Crystal record: HfZrTa6Ge4 (Amm2)

HfZrTa6Ge4 was derived from ZrTi3Ge2 (I4mm; itself a constructed crystal) by replacing 50% of the Zr by Hf in an ordered pattern, then replacing Ti by Ta.

How was it computed?
The geometry is from r2SCAN (our DFT code, 500 eV cutoff) under symmetry constraints. Single-point runs followed with the hybrid HSE06 (our DFT code). Values from PBEsol (our DFT code) and the machine-learned potential PET-OMat-S follow a separate relaxation.

Computing times, on virtual CPUs of a shared AMD EPYC server
Method | k-points | One run
r2SCAN (our DFT code) | 6×6×6 | 3 min on 1 CPU
r2SCAN (GPAW) | 6×6×6 | not given
PBEsol (our DFT code) | 6×6×6 | 1.8 min on 1 CPU
MS-B86bl (VASP) | 6×6×6 | not given
SCAN (VASP) | 6×6×6 | not given
HISS (our DFT code) | 6×6×6 | 2.9 min on 8 CPUs
HSE06 (our DFT code) | 6×6×6 | 2 min on 8 CPUs
PET-OMat-S | n/a | under 1 s on 1 CPU
One run is the wall time to compute the 12-atom cell from scratch, at fixed geometry with those k-points, plus any analysis of its bands, orbitals and charges, which differs between methods.

HSE06 tends to make a metal's bands too wide and its moments too large, so a GGA is often nearer to measurement. The density of states is a broadened average over interpolated bands, and can be 20% or more from the value at the Fermi level itself.

Where are the atoms?
The crystal is orthorhombic, Amm2 (No. 38), with a = 5.421 Å, b = 5.421 Å, c = 14.488 Å. Its sites are Ta 2a (0, 0, 0.6448), 2b (1/2, 0, 0.1449), 8f (0.250, 0.250, 0.3167); Ge 2b (1/2, 0, 0.9550), 2a (0, 0, 0.4551), 2b (1/2, 0, 0.6809), 2a (0, 0, 0.1799); Hf 2a (0, 0, 0.9941); Zr 2b (1/2, 0, 0.4952).

What is known of its stability?
At 0 K, PBEsol finds it unstable, with imaginary vibration at the zone centre (down to 46i cm⁻¹).

What does the calculation predict?
Formation energy (eV/atom): r2SCAN gives −0.484, PBEsol gives −0.477, PET-OMat-S gives −0.414
Volume per atom (Å³): r2SCAN gives 17.74, PBEsol gives 17.42, PET-OMat-S gives 17.94
Bulk modulus (GPa): PET-OMat-S gives 167
Density of states within 0.4 eV of E_F (states/eV per atom): r2SCAN gives 0.35, HSE06 gives 0.28, PBEsol gives 0.41
Highest phonon at Γ (cm⁻¹): PBEsol gives 277, PET-OMat-S gives 269

It has no band gap in r2SCAN. It has none in HISS or HSE06 either.